Relaxed structures from a DFT study of Mn on Ga's site at the Ga core of the 30° Shockley partial in GaAs (F-43m)

They can include metastable forms and reference structures, such as a clean host or a free molecule. Learned potentials proposed many of the starting structures, and made any amorphous part.

The defect in the dipole's cell (As288Ga287Mn, net moment 4 μB), relaxed in r2SCAN:
576
Lattice="21.4436 -19.6645 0.9696 20.3312 19.6645 -0.8532 0 0 16.0337" pbc="T T T"
As 12.493 9.408 -0.36
Ga 28.727 10.222 -0.289
As 17.196 6.136 -0.185
As 24.154 6.119 -0.158
Ga 19.52 6.944 -0.154
Ga 26.46 6.934 -0.209
As 19.488 9.397 -0.166
As 26.432 9.386 -0.214
Ga 14.831 10.213 -0.233
Ga 21.807 10.204 -0.163
As 14.857 12.674 -0.205
Ga 24.115 13.472 -0.152
Ga 17.262 3.686 -0.119
Ga 24.22 3.668 -0.101
As 21.804 12.661 -0.122
Ga 17.191 13.482 -0.133
As 24.137 15.929 -0.076
Ga 22.026 0.402 0.045
As 17.254 15.94 -0.045
Ga 19.585 16.773 -0.019
As 12.969 -0.456 0.142
Ga 15.214 0.416 0.053
Ga 26.864 -2.861 0.237
Ga 12.987 -2.917 0.288
As 29.294 -6.936 0.402
As 31.644 -3.587 0.396
Ga 10.73 -6.307 0.469
Ga 31.624 -6.069 0.496
As 10.758 -3.897 0.476
As 8.393 -7.009 0.594
Ga 6.1 -2.904 0.719
Ga 34.001 -2.81 0.862
As 6.141 -0.428 0.859
Ga 3.903 0.443 0.967
As 41.227 -0.425 1.102
Ga 38.937 0.409 1.164
As 4.22 2.886 1.205
As 34.165 -0.369 1.283
Ga 6.58 3.689 1.267
As 6.635 6.146 1.369
Ga 34.49 3.745 1.507
As 34.529 6.187 1.538
Ga 8.98 6.931 1.557
Ga 11.324 10.253 1.616
As 11.426 2.81 1.683
As 32.192 2.991 1.676
As 13.688 6.132 1.721
Ga 29.913 6.993 1.669
As 29.903 9.433 1.687
As 9.582 -0.623 1.765
Ga 13.743 3.676 1.797
Ga 27.683 3.675 1.847
As 27.628 6.13 1.785
Ga 16.018 6.947 1.806
Ga 22.997 6.935 1.846
As 16.001 9.403 1.785
As 22.965 9.387 1.825
Ga 18.331 10.208 1.844
Ga 25.275 10.196 1.799
As 25.263 12.65 1.835
As 25.387 2.848 1.904
As 18.434 2.86 1.91
Ga 20.747 3.676 1.919
As 20.681 6.127 1.86
As 18.342 12.667 1.877
Ga 20.665 13.479 1.9
As 23.219 -0.418 2.048
As 30.045 -0.411 1.955
Ga 25.523 0.398 2.006
As 20.712 15.94 1.978
Ga 23.027 16.771 1.958
As 16.278 -0.414 2.113
Ga 11.765 0.396 2.075
Ga 18.576 0.412 2.069
As 18.731 -16.79 2.211
Ga 21.041 -15.957 2.177
As 21.044 -3.683 2.191
Ga 16.409 -2.866 2.217
Ga 23.356 -2.869 2.192
As 21.107 -13.501 2.254
Ga 16.499 -12.67 2.314
Ga 23.426 -12.682 2.263
As 16.505 -10.219 2.337
As 23.449 -10.226 2.291
Ga 18.813 -9.404 2.293
Ga 25.773 -9.412 2.334
As 18.79 -6.952 2.275
As 25.767 -6.955 2.307
Ga 21.102 -6.136 2.258
As 14.117 -3.704 2.307
As 28.053 -3.68 2.285
Ga 30.375 -2.823 2.322
Ga 14.156 -6.158 2.352
Ga 28.094 -6.135 2.379
Ga 9.555 -3.012 2.408
Ga 32.171 0.652 2.38
As 30.445 -10.258 2.483
Ga 11.884 -9.442 2.464
As 11.864 -6.999 2.495
As 32.793 -6.935 2.536
Ga 7.233 -6.205 2.615
As 7.251 -3.759 2.67
Ga 7.494 0.414 2.746
Ga 35.137 -6.153 2.758
As 35.192 -3.694 2.845
Ga 37.548 -2.895 2.937
As 2.835 -0.426 2.976
Ga 0.551 0.42 3.038
As 37.792 -0.44 3.15
Ga 35.508 0.363 3.249
As 7.794 2.828 3.259
As 35.618 2.853 3.463
Ga 10.168 3.587 3.608
As 10.16 6.072 3.594
Ga 33.38 6.988 3.561
As 12.485 9.405 3.646
Ga 31.085 3.845 3.69
As 31.052 6.26 3.68
Ga 12.489 6.93 3.698
Ga 28.749 10.221 3.709
As 14.926 2.855 3.845
As 28.843 2.86 3.841
As 17.19 6.128 3.826
As 24.167 6.11 3.84
Ga 26.468 6.946 3.792
As 26.454 9.397 3.782
Ga 14.816 10.217 3.772
Ga 21.829 10.189 3.845
As 14.848 12.68 3.807
As 21.917 2.857 3.933
Ga 17.253 3.676 3.894
Ga 24.225 3.663 3.9
Ga 19.515 6.944 3.861
As 19.494 9.398 3.851
As 21.817 12.657 3.891
Ga 17.185 13.479 3.888
Ga 24.129 13.478 3.862
As 24.182 15.943 3.931
Ga 22.061 0.407 4.042
Ga 28.915 0.38 3.979
As 17.235 15.94 3.976
Ga 19.561 16.774 3.99
As 19.767 -0.415 4.063
As 26.629 -0.423 4.057
Ga 15.057 0.412 4.087
As 22.185 -16.782 4.175
Ga 17.578 -15.965 4.232
Ga 24.513 -15.951 4.185
As 17.578 -3.689 4.218
As 24.531 -3.69 4.221
Ga 19.88 -2.866 4.185
As 12.733 -0.435 4.198
As 17.641 -13.506 4.302
As 24.583 -13.496 4.27
Ga 19.95 -12.683 4.266
Ga 26.915 -12.683 4.333
As 19.966 -10.225 4.294
Ga 22.282 -9.409 4.291
As 15.329 -6.963 4.341
As 22.266 -6.954 4.272
Ga 17.632 -6.141 4.28
Ga 24.587 -6.143 4.296
Ga 12.94 -2.884 4.3
Ga 26.851 -2.866 4.254
As 13.052 -10.241 4.439
As 26.949 -10.221 4.352
Ga 15.351 -9.412 4.352
As 29.299 -6.933 4.409
As 31.661 -3.585 4.401
Ga 29.284 -9.406 4.461
Ga 10.67 -6.143 4.487
Ga 31.631 -6.068 4.502
As 10.638 -3.663 4.5
As 8.385 -6.995 4.604
Ga 6.168 -2.904 4.723
As 6.417 -0.438 4.818
Ga 34.042 -2.849 4.856
Ga 4.092 0.418 4.938
Ga 32.256 0.647 4.863
As 41.154 -0.424 5.13
Ga 38.865 0.413 5.207
As 4.249 2.875 5.203
As 34.38 -0.435 5.279
Ga 6.596 3.679 5.26
As 6.645 6.14 5.366
Ga 34.511 3.751 5.486
As 34.536 6.192 5.546
As 32.229 2.973 5.639
Ga 8.985 6.931 5.559
Ga 11.325 10.255 5.625
As 11.381 2.784 5.713
As 13.67 6.111 5.732
Ga 29.901 7.005 5.709
As 29.891 9.442 5.714
Ga 13.719 3.649 5.814
Ga 27.671 3.686 5.826
As 27.616 6.14 5.797
Ga 16.002 6.934 5.813
Ga 23.004 6.949 5.832
As 15.976 9.392 5.781
As 22.98 9.382 5.824
Ga 25.265 10.179 5.786
As 30.243 -0.353 5.949
As 18.439 2.861 5.915
As 25.375 2.856 5.918
Ga 20.749 3.685 5.925
As 20.684 6.136 5.871
Ga 18.307 10.186 5.858
As 25.254 12.639 5.853
As 18.349 12.654 5.882
Ga 20.672 13.484 5.911
Ga 18.595 0.412 6.04
Ga 25.484 0.404 6.047
As 20.716 15.948 5.971
Ga 23.033 16.781 5.95
As 16.303 -0.419 6.06
As 23.193 -0.419 6.075
As 18.717 -16.788 6.224
Ga 21.032 -15.955 6.188
As 21.04 -3.684 6.205
Ga 16.411 -2.871 6.21
Ga 23.352 -2.87 6.205
As 21.102 -13.499 6.264
Ga 16.504 -12.667 6.32
Ga 23.422 -12.675 6.273
As 16.506 -10.217 6.349
As 23.45 -10.219 6.299
Ga 18.813 -9.403 6.304
Ga 25.777 -9.405 6.344
As 18.788 -6.95 6.289
As 25.776 -6.946 6.315
Ga 14.16 -6.162 6.346
Ga 21.1 -6.137 6.271
As 14.119 -3.709 6.285
As 28.077 -3.66 6.289
Ga 30.403 -2.786 6.32
Ga 11.623 0.383 6.272
Ga 11.876 -9.446 6.442
As 11.865 -7.004 6.437
Ga 28.106 -6.121 6.386
As 30.448 -10.258 6.49
As 32.79 -6.934 6.547
Ga 7.219 -6.219 6.633
Ga 9.522 -3.01 6.625
As 7.226 -3.775 6.715
Ga 35.132 -6.152 6.778
As 35.177 -3.692 6.881
As 2.872 -0.414 6.915
Ga 7.352 0.438 6.946
Ga 37.528 -2.883 6.959
Ga 0.583 0.422 6.994
As 37.708 -0.421 7.206
As 9.515 -0.616 7.256
Ga 35.411 0.441 7.338
As 7.757 2.857 7.288
As 35.601 2.899 7.483
Ga 10.147 3.605 7.631
As 10.151 6.083 7.606
Ga 33.371 6.993 7.568
Ga 31.086 3.728 7.676
As 31.07 6.18 7.677
Ga 12.485 6.933 7.708
As 12.487 9.406 7.657
Ga 28.713 10.22 7.728
As 28.814 2.884 7.838
As 17.18 6.12 7.831
Ga 26.45 6.943 7.808
As 26.417 9.392 7.803
Ga 14.824 10.21 7.784
Mn 21.799 10.204 7.846
As 14.857 12.673 7.812
Ga 29.001 0.441 7.912
As 14.941 2.846 7.851
As 21.912 2.858 7.943
Ga 17.253 3.676 7.897
Ga 24.217 3.682 7.916
As 24.143 6.133 7.858
Ga 19.49 6.957 7.86
As 19.456 9.392 7.852
As 21.813 12.692 7.909
Ga 17.194 13.478 7.885
Ga 24.102 13.493 7.866
As 24.148 15.949 7.941
As 26.701 -0.41 8.032
As 17.254 15.939 7.972
Ga 19.583 16.776 7.996
As 19.724 -0.412 8.081
Ga 15.211 0.411 8.07
Ga 22.026 0.406 8.061
As 22.193 -16.781 8.174
Ga 17.579 -15.96 8.248
Ga 24.522 -15.953 8.183
As 17.562 -3.683 8.229
As 24.542 -3.682 8.226
Ga 19.867 -2.863 8.195
As 12.967 -0.46 8.159
As 17.64 -13.501 8.312
As 24.587 -13.497 8.27
Ga 19.95 -12.681 8.277
Ga 26.921 -12.693 8.334
As 19.97 -10.224 8.303
Ga 22.286 -9.406 8.301
As 22.273 -6.951 8.28
Ga 17.619 -6.137 8.291
Ga 24.593 -6.137 8.303
Ga 12.985 -2.92 8.305
Ga 26.863 -2.857 8.254
As 13.031 -10.221 8.447
As 26.95 -10.229 8.358
Ga 15.338 -9.411 8.361
As 15.313 -6.959 8.353
As 29.295 -6.937 8.419
As 31.644 -3.588 8.412
Ga 29.283 -9.41 8.468
Ga 10.726 -6.309 8.486
Ga 31.625 -6.069 8.513
As 10.756 -3.899 8.493
As 8.39 -7.009 8.611
Ga 6.107 -2.892 8.736
Ga 34.002 -2.812 8.879
As 6.143 -0.419 8.877
Ga 3.903 0.446 8.984
As 41.226 -0.421 9.118
Ga 38.935 0.411 9.181
As 4.22 2.888 9.222
As 34.164 -0.369 9.299
Ga 6.581 3.69 9.284
As 6.635 6.147 9.387
Ga 34.489 3.746 9.523
As 34.528 6.188 9.553
Ga 8.98 6.931 9.575
Ga 11.325 10.253 9.635
As 11.424 2.808 9.7
As 32.191 2.992 9.692
As 13.683 6.129 9.739
Ga 29.906 6.995 9.688
As 29.892 9.435 9.707
As 9.582 -0.623 9.783
Ga 13.739 3.674 9.814
As 27.62 6.135 9.803
Ga 16.011 6.946 9.82
As 15.978 9.401 9.811
Ga 18.307 10.195 9.836
Ga 25.263 10.189 9.833
As 25.26 12.65 9.846
As 18.433 2.86 9.925
As 25.381 2.857 9.923
Ga 20.745 3.685 9.933
Ga 27.679 3.68 9.865
As 20.678 6.136 9.868
Ga 22.996 6.955 9.875
As 22.971 9.394 9.876
As 18.346 12.662 9.89
Ga 20.666 13.503 9.899
As 30.044 -0.411 9.97
Ga 25.521 0.405 10.024
As 20.706 15.96 10.003
Ga 23.026 16.779 9.974
As 16.277 -0.414 10.13
As 23.219 -0.417 10.063
Ga 11.764 0.395 10.093
Ga 18.576 0.413 10.086
As 18.731 -16.789 10.228
Ga 21.042 -15.956 10.194
As 21.044 -3.682 10.207
Ga 16.409 -2.866 10.234
Ga 23.357 -2.868 10.209
As 21.107 -13.501 10.27
Ga 16.498 -12.67 10.33
Ga 23.427 -12.682 10.279
As 23.45 -10.225 10.307
Ga 18.812 -9.404 10.309
As 18.79 -6.951 10.291
As 25.768 -6.955 10.324
Ga 21.102 -6.136 10.275
As 14.117 -3.704 10.324
As 28.053 -3.68 10.301
Ga 30.375 -2.823 10.338
As 16.504 -10.219 10.353
Ga 25.774 -9.412 10.351
Ga 14.155 -6.159 10.369
Ga 28.094 -6.135 10.396
Ga 9.556 -3.012 10.426
Ga 32.171 0.652 10.395
As 30.446 -10.258 10.502
Ga 11.876 -9.443 10.482
As 11.862 -6.999 10.512
As 32.793 -6.936 10.553
Ga 7.227 -6.205 10.63
As 7.252 -3.757 10.686
Ga 35.137 -6.155 10.773
Ga 7.495 0.418 10.765
As 35.193 -3.695 10.861
Ga 37.549 -2.894 10.953
As 2.834 -0.419 10.995
Ga 0.549 0.423 11.056
As 37.792 -0.438 11.167
Ga 35.508 0.364 11.265
As 7.795 2.831 11.277
As 35.618 2.854 11.478
Ga 10.168 3.588 11.626
As 10.16 6.072 11.612
Ga 33.38 6.988 11.578
Ga 31.085 3.845 11.706
As 31.052 6.26 11.695
Ga 12.489 6.931 11.717
As 12.483 9.405 11.67
Ga 28.746 10.222 11.738
As 17.19 6.129 11.84
Ga 26.465 6.948 11.815
As 26.448 9.399 11.818
Ga 14.814 10.218 11.798
As 14.847 12.681 11.824
As 14.926 2.856 11.861
As 21.917 2.857 11.947
As 28.842 2.859 11.856
Ga 17.253 3.676 11.909
Ga 24.223 3.667 11.925
As 24.162 6.117 11.87
Ga 19.514 6.946 11.867
As 19.491 9.4 11.85
Ga 21.824 10.198 11.863
As 21.814 12.664 11.896
Ga 17.184 13.482 11.891
Ga 24.127 13.481 11.866
As 24.181 15.945 11.945
Ga 28.915 0.379 11.995
As 17.235 15.942 11.993
Ga 19.56 16.782 12.016
As 19.767 -0.415 12.08
As 26.628 -0.423 12.072
Ga 15.056 0.412 12.104
Ga 22.061 0.407 12.058
As 22.184 -16.78 12.192
Ga 17.578 -15.964 12.248
Ga 24.513 -15.95 12.202
As 17.578 -3.688 12.235
As 24.532 -3.69 12.237
Ga 19.88 -2.866 12.202
As 12.732 -0.435 12.215
As 17.641 -13.505 12.317
As 24.583 -13.495 12.287
Ga 19.95 -12.682 12.282
As 19.967 -10.225 12.31
Ga 22.282 -9.409 12.308
As 22.266 -6.954 12.289
Ga 17.632 -6.141 12.297
Ga 24.587 -6.143 12.313
Ga 12.94 -2.884 12.317
Ga 26.851 -2.866 12.27
Ga 26.916 -12.683 12.35
As 26.949 -10.221 12.369
Ga 15.351 -9.412 12.368
As 15.329 -6.964 12.358
As 29.299 -6.934 12.426
As 31.661 -3.585 12.417
As 13.052 -10.241 12.454
Ga 29.284 -9.406 12.478
Ga 10.671 -6.143 12.504
Ga 31.631 -6.068 12.518
As 10.638 -3.663 12.517
As 8.385 -6.994 12.619
Ga 6.168 -2.903 12.737
As 6.416 -0.438 12.835
Ga 34.042 -2.849 12.871
Ga 32.257 0.646 12.879
Ga 4.091 0.419 12.957
As 41.153 -0.418 13.151
Ga 38.864 0.416 13.224
As 4.248 2.876 13.221
As 34.381 -0.435 13.295
Ga 6.596 3.679 13.278
As 6.645 6.14 13.384
Ga 34.512 3.75 13.502
As 34.537 6.191 13.561
Ga 8.985 6.931 13.576
Ga 11.323 10.255 13.645
As 11.384 2.786 13.731
As 32.23 2.972 13.655
Ga 29.906 7.003 13.726
As 29.9 9.44 13.732
Ga 13.723 3.652 13.831
Ga 27.673 3.681 13.844
As 13.676 6.115 13.751
As 27.621 6.136 13.813
Ga 16.01 6.937 13.828
As 15.996 9.396 13.806
Ga 25.272 10.194 13.826
As 18.439 2.861 13.931
As 25.378 2.85 13.935
Ga 20.751 3.676 13.941
As 20.682 6.127 13.88
Ga 22.997 6.935 13.87
As 22.962 9.387 13.873
Ga 18.329 10.204 13.853
As 25.256 12.645 13.862
As 18.344 12.663 13.894
Ga 20.666 13.482 13.907
As 30.244 -0.355 13.964
As 20.718 15.942 13.992
Ga 23.034 16.779 13.966
As 16.303 -0.419 14.077
As 23.193 -0.421 14.091
Ga 18.594 0.412 14.058
Ga 25.485 0.399 14.064
As 18.716 -16.785 14.241
Ga 21.031 -15.954 14.206
As 21.04 -3.685 14.222
Ga 16.411 -2.871 14.227
Ga 23.352 -2.871 14.221
As 21.102 -13.498 14.28
Ga 16.505 -12.667 14.336
Ga 23.421 -12.674 14.29
As 23.45 -10.219 14.316
Ga 18.814 -9.403 14.32
As 18.789 -6.951 14.306
As 25.776 -6.946 14.332
Ga 21.1 -6.137 14.287
As 14.12 -3.709 14.302
As 28.077 -3.661 14.305
Ga 30.404 -2.787 14.336
Ga 11.625 0.385 14.289
As 16.507 -10.217 14.365
Ga 25.776 -9.405 14.361
Ga 14.162 -6.162 14.363
Ga 28.106 -6.122 14.402
As 30.446 -10.258 14.509
Ga 11.883 -9.445 14.459
As 11.867 -7.004 14.453
As 32.789 -6.934 14.564
Ga 7.226 -6.217 14.648
Ga 9.522 -3.01 14.642
As 7.225 -3.775 14.731
Ga 35.132 -6.15 14.794
As 35.176 -3.691 14.898
As 2.872 -0.416 14.932
Ga 37.527 -2.882 14.975
Ga 0.583 0.423 15.013
Ga 7.35 0.435 14.964
As 37.708 -0.421 15.223
As 9.516 -0.615 15.272
As 7.757 2.855 15.305
Ga 35.411 0.441 15.355
As 35.601 2.899 15.5
Ga 10.148 3.605 15.648
As 10.153 6.084 15.623
Ga 33.375 6.992 15.585
Ga 31.089 3.725 15.692
As 31.075 6.177 15.693
Ga 12.488 6.935 15.725
Ga 29.003 0.437 15.929
As 14.948 2.854 15.868
As 28.817 2.881 15.854
As 26.703 -0.414 16.048
As 21.913 2.853 15.96
As 19.724 -0.413 16.098
As 22.193 -16.781 16.191
Ga 24.521 -15.953 16.2
As 17.562 -3.684 16.246
As 24.542 -3.683 16.243
Ga 19.866 -2.864 16.212
Ga 17.578 -15.959 16.266
As 17.64 -13.501 16.33
As 24.586 -13.498 16.287
Ga 19.95 -12.681 16.294
As 19.97 -10.225 16.32
Ga 22.285 -9.407 16.318
As 22.272 -6.952 16.297
Ga 17.62 -6.138 16.308
Ga 24.593 -6.138 16.32
Ga 26.92 -12.693 16.352
As 26.948 -10.229 16.376
Ga 15.343 -9.411 16.378
As 15.314 -6.959 16.37
As 13.037 -10.222 16.463
Ga 29.28 -9.41 16.485
